Relaxed structures: I-42m Cu2ZnGeS4(110) on Fm-3m KBr(110)

3 cells of Cu2ZnGeS4(110) on 4 of KBr(110), with [1-11] along [001]; the film is strained by +1.6% and +1.0% in the plane and −0.9% along its normal. The learned potential PET-MAD placed the film on the substrate, for up to three pairs of terminations. DFT then relaxed up to 6 Å on each side of the interface, with the rest of the substrate held and the rest of the film rigid, and the same atoms of each slab alone.

The interface (32 Br, 36 Cu, 18 Ge, 32 K, 72 S and 18 Zn atoms), relaxed in r2SCAN+rVV10:
208
Lattice="0 6.5452 0 -18.5127 0 0 0 0 53.76" pbc="T T F"
K -16.205 3.267 6.748
K -11.577 3.267 6.748
K -6.949 3.267 6.748
K -2.32 3.267 6.748
Br -16.187 6.542 6.684
Br -11.559 6.542 6.684
Br -6.93 6.542 6.684
Br -2.302 6.542 6.684
K -18.507 0 8.919
K -13.879 0 8.919
K -9.251 0 8.919
K -4.623 0 8.919
Br -13.887 3.275 8.955
Br -9.259 3.275 8.955
Br -4.631 3.275 8.955
Br -0.003 3.275 8.955
Br -16.199 0 11.281
Br -11.57 0 11.281
Br -6.942 0 11.281
Br -2.314 0 11.281
K -16.199 3.273 11.281
K -11.57 3.273 11.281
K -6.942 3.273 11.281
K -2.314 3.273 11.281
K -13.884 0 13.595
K -9.256 0 13.595
K -4.628 0 13.595
K 0 0 13.595
Br -13.884 3.273 13.595
Br -9.256 3.273 13.595
Br -4.628 3.273 13.595
Br 0 3.273 13.595
Br -16.199 0 15.909
Br -11.57 0 15.909
Br -6.942 0 15.909
Br -2.314 0 15.909
K -16.199 3.273 15.909
K -11.57 3.273 15.909
K -6.942 3.273 15.909
K -2.314 3.273 15.909
K -13.884 0 18.224
K -9.256 0 18.224
K -4.628 0 18.224
K 0 0 18.224
Br -13.884 3.273 18.224
Br -9.256 3.273 18.224
Br -4.628 3.273 18.224
Br 0 3.273 18.224
K -16.137 3.478 20.338
Br -16.348 0.126 20.358
K -11.474 3.516 20.446
Br -11.504 0.29 20.475
Br -6.929 6.505 20.491
K -7.104 3.229 20.67
K -2.345 3.14 20.825
Br -2.317 6.41 20.882
K -14.097 0.978 22.305
Br -13.792 4.368 22.351
Br -17.524 2.672 23.012
Br -9.472 3.024 23.045
K -18.258 6.091 23.003
K -5.005 6.458 22.981
Br -4.977 3.13 23.257
K -10.757 6.059 23.582
S -7.794 6.499 24.659
Cu -8.091 2.111 24.798
S -1.686 4.459 24.836
Cu -16.017 2.686 24.898
S -13.871 2.383 24.956
Cu -3.848 4.235 25.07
S -1.543 1.188 26.429
S -11.066 1.028 26.535
S -13.923 5.559 26.483
Ge -7.187 5.606 26.537
S -7.792 3.368 26.59
Ge -0.986 3.398 26.58
S -4.861 5.476 26.562
Ge -13.35 1.203 26.677
S -17.191 3.3 26.665
Zn -10.026 2.971 27.05
Zn -3.683 0.861 27.076
Zn -16.056 5.243 27.124
Cu -10.216 0.065 28.416
S -7.92 0.092 28.423
Cu -1.025 0.089 28.362
Cu -13.357 4.448 28.392
Cu -4.017 4.438 28.434
Cu -16.359 2.223 28.51
Cu -7.109 2.231 28.462
S -14.077 2.27 28.535
S -4.803 2.255 28.538
S -11.012 4.437 28.542
S -1.735 4.449 28.457
S -17.188 0.087 28.567
S -1.768 1.096 30.309
S -10.911 1.168 30.322
S -7.942 3.293 30.325
Zn -0.96 3.331 30.336
S -14.119 5.459 30.324
Zn -7.133 5.519 30.32
S -4.76 5.543 30.319
Zn -13.282 1.128 30.368
Ge -4.034 1.149 30.366
Ge -10.218 3.33 30.355
S -17.11 3.37 30.354
Ge -16.387 5.516 30.37
S -17.178 0.095 32.138
S -4.837 2.277 32.138
S -11.008 4.458 32.138
Cu -10.207 0.055 32.187
S -7.922 0.093 32.24
Cu -0.949 0.051 32.188
Cu -16.378 2.236 32.187
Cu -7.12 2.233 32.188
S -14.093 2.275 32.24
Cu -13.291 4.414 32.188
Cu -4.036 4.418 32.187
S -1.752 4.457 32.24
S -11.041 1.118 34.032
Ge -13.305 1.157 34.033
Zn -4.045 1.151 34.032
S -1.683 1.189 34.03
S -17.212 3.3 34.032
Zn -10.216 3.333 34.032
Ge -0.963 3.339 34.033
S -7.854 3.371 34.03
Zn -16.387 5.514 34.032
Ge -7.134 5.521 34.033
S -4.87 5.482 34.032
S -14.025 5.553 34.03
S -7.922 0.095 35.823
S -14.093 2.277 35.823
S -1.751 4.458 35.823
S -17.179 0.093 35.926
Cu -10.206 0.051 35.874
Cu -0.95 0.055 35.873
Cu -16.376 2.233 35.874
Cu -7.121 2.236 35.873
S -4.837 2.275 35.926
Cu -13.292 4.418 35.873
Cu -4.035 4.414 35.874
S -11.008 4.457 35.926
S -1.784 1.118 37.717
Zn -13.301 1.151 37.718
S -10.939 1.189 37.716
Ge -4.049 1.157 37.719
Ge -10.22 3.339 37.719
S -7.955 3.3 37.717
Zn -0.959 3.333 37.718
S -17.11 3.371 37.716
Ge -16.391 5.521 37.719
S -14.126 5.482 37.717
Zn -7.13 5.514 37.718
S -4.768 5.553 37.716
S -17.178 0.095 39.509
S -4.837 2.277 39.509
S -11.008 4.458 39.509
Cu -10.207 0.055 39.558
S -7.922 0.093 39.612
Cu -0.949 0.051 39.559
Cu -16.378 2.236 39.558
Cu -7.12 2.233 39.559
S -14.093 2.275 39.612
Cu -13.291 4.414 39.559
Cu -4.036 4.418 39.558
S -1.752 4.457 39.612
S -11.041 1.118 41.403
Ge -13.305 1.157 41.404
Zn -4.045 1.151 41.404
S -1.683 1.189 41.401
S -17.212 3.3 41.403
Zn -10.216 3.333 41.404
Ge -0.963 3.339 41.404
S -7.854 3.371 41.401
Zn -16.387 5.514 41.404
Ge -7.134 5.521 41.404
S -4.87 5.482 41.403
S -14.025 5.553 41.401
Cu -0.905 0.042 43.23
S -7.949 0.106 43.175
Cu -7.075 2.224 43.23
S -14.12 2.288 43.175
Cu -13.246 4.405 43.23
S -1.778 4.47 43.175
S -17.145 0.076 43.315
Cu -10.3 0.092 43.327
Cu -16.471 2.273 43.327
S -4.803 2.258 43.315
S -10.974 4.439 43.315
Cu -4.129 4.455 43.327
Zn -13 0.949 44.658
Zn -0.658 3.131 44.658
Zn -6.829 5.312 44.658
S -1.825 1.176 45.024
S -7.996 3.358 45.024
S -14.167 5.539 45.024
Ge -4.148 1.165 45.221
Ge -10.319 3.346 45.221
Ge -16.489 5.528 45.221
S -10.843 1.15 45.267
S -17.014 3.332 45.267
S -4.673 5.514 45.267
Cu -0.368 0.397 46.34
Cu -6.539 2.579 46.34
Cu -12.71 4.761 46.34
S -4.633 2.119 47.093
S -10.804 4.301 47.093
S -16.974 6.482 47.093

The strained slab of I-42m Cu2ZnGeS4(110) alone (36 Cu, 18 Ge, 72 S and 18 Zn atoms), relaxed in r2SCAN+rVV10:
144
Lattice="0 6.5452 0 -18.5127 0 0 0 0 35.84" pbc="T T F"
S -13.89 2.115 6.694
S -1.547 4.294 6.696
S -7.719 6.477 6.694
Cu -9.627 0.39 7.453
Cu -15.798 2.573 7.453
Cu -3.455 4.753 7.454
S -1.604 1.141 8.514
S -7.774 3.324 8.514
S -13.944 5.506 8.515
Ge -13.411 1.159 8.565
Ge -1.069 3.338 8.566
Ge -7.24 5.521 8.565
S -11.09 1.171 8.756
S -17.26 3.353 8.756
S -4.919 5.533 8.756
Zn -3.759 0.942 9.135
Zn -9.929 3.125 9.135
Zn -16.099 5.307 9.136
Cu -1.029 0.075 10.44
Cu -7.199 2.256 10.44
Cu -13.37 4.439 10.44
Cu -10.169 0.054 10.543
S -7.892 0.065 10.471
Cu -16.34 2.236 10.544
S -14.063 2.247 10.471
Cu -3.998 4.416 10.544
S -1.721 4.428 10.471
S -17.199 0.106 10.629
S -4.857 2.287 10.629
S -11.028 4.469 10.629
Zn -13.303 1.145 12.375
S -1.779 1.097 12.366
S -10.931 1.187 12.396
Ge -4.047 1.154 12.419
Ge -10.218 3.336 12.419
S -7.949 3.279 12.366
Zn -0.961 3.326 12.375
S -17.102 3.369 12.396
Ge -16.389 5.518 12.419
S -14.12 5.461 12.366
Zn -7.132 5.508 12.375
S -4.76 5.55 12.396
S -17.184 0.096 14.188
Cu -10.212 0.055 14.237
Cu -0.954 0.051 14.238
Cu -16.383 2.237 14.237
Cu -7.125 2.233 14.238
S -4.842 2.277 14.188
Cu -13.296 4.415 14.238
Cu -4.041 4.419 14.237
S -11.013 4.459 14.188
S -7.928 0.094 14.291
S -14.099 2.276 14.291
S -1.757 4.457 14.291
S -11.046 1.119 16.082
Ge -13.31 1.158 16.083
Zn -4.05 1.151 16.082
S -1.688 1.19 16.08
S -17.217 3.3 16.082
Zn -10.221 3.333 16.082
Ge -0.969 3.34 16.083
S -7.859 3.372 16.08
Zn -16.392 5.515 16.082
Ge -7.14 5.521 16.083
S -4.875 5.482 16.082
S -14.03 5.553 16.08
Cu -10.211 0.051 17.924
S -7.927 0.096 17.873
Cu -0.956 0.055 17.923
Cu -16.382 2.233 17.924
Cu -7.127 2.237 17.923
S -14.098 2.277 17.873
Cu -13.298 4.419 17.923
Cu -4.04 4.415 17.924
S -1.757 4.459 17.873
S -17.184 0.094 17.976
S -4.842 2.276 17.976
S -11.013 4.457 17.976
S -1.79 1.119 19.767
Zn -13.306 1.151 19.768
S -10.944 1.19 19.766
Ge -4.054 1.158 19.769
Ge -10.225 3.34 19.769
S -7.961 3.3 19.767
Zn -0.965 3.333 19.768
S -17.115 3.372 19.766
Ge -16.396 5.521 19.769
S -14.132 5.482 19.767
Zn -7.136 5.515 19.768
S -4.774 5.553 19.766
S -17.184 0.096 21.559
Cu -10.212 0.055 21.608
Cu -0.954 0.051 21.61
Cu -16.383 2.237 21.608
Cu -7.125 2.233 21.61
S -4.842 2.277 21.559
Cu -13.296 4.415 21.61
Cu -4.041 4.419 21.608
S -11.013 4.459 21.559
S -7.928 0.094 21.662
S -14.099 2.276 21.662
S -1.757 4.457 21.662
S -11.046 1.119 23.453
Ge -13.31 1.158 23.454
Zn -4.05 1.151 23.454
S -1.688 1.19 23.451
S -17.217 3.3 23.453
Zn -10.221 3.333 23.454
Ge -0.969 3.34 23.454
S -7.859 3.372 23.451
Zn -16.392 5.515 23.454
Ge -7.14 5.521 23.454
S -4.875 5.482 23.453
S -14.03 5.553 23.451
S -7.954 0.107 25.224
S -14.125 2.289 25.224
S -1.784 4.471 25.224
Cu -0.91 0.042 25.28
Cu -7.081 2.224 25.28
Cu -13.252 4.406 25.28
S -17.15 0.076 25.365
Cu -10.306 0.092 25.377
Cu -16.477 2.274 25.377
S -4.808 2.258 25.365
S -10.979 4.44 25.365
Cu -4.135 4.456 25.377
Zn -13.005 0.95 26.708
Zn -0.664 3.131 26.708
Zn -6.835 5.313 26.708
S -1.831 1.177 27.074
S -8.002 3.358 27.074
S -14.173 5.54 27.074
S -10.849 1.151 27.317
Ge -4.153 1.165 27.272
S -17.02 3.333 27.317
Ge -10.324 3.347 27.272
Ge -16.495 5.529 27.272
S -4.678 5.514 27.317
Cu -0.373 0.398 28.391
Cu -6.544 2.58 28.391
Cu -12.715 4.761 28.391
S -4.638 2.119 29.143
S -10.809 4.301 29.143
S -16.98 6.483 29.143
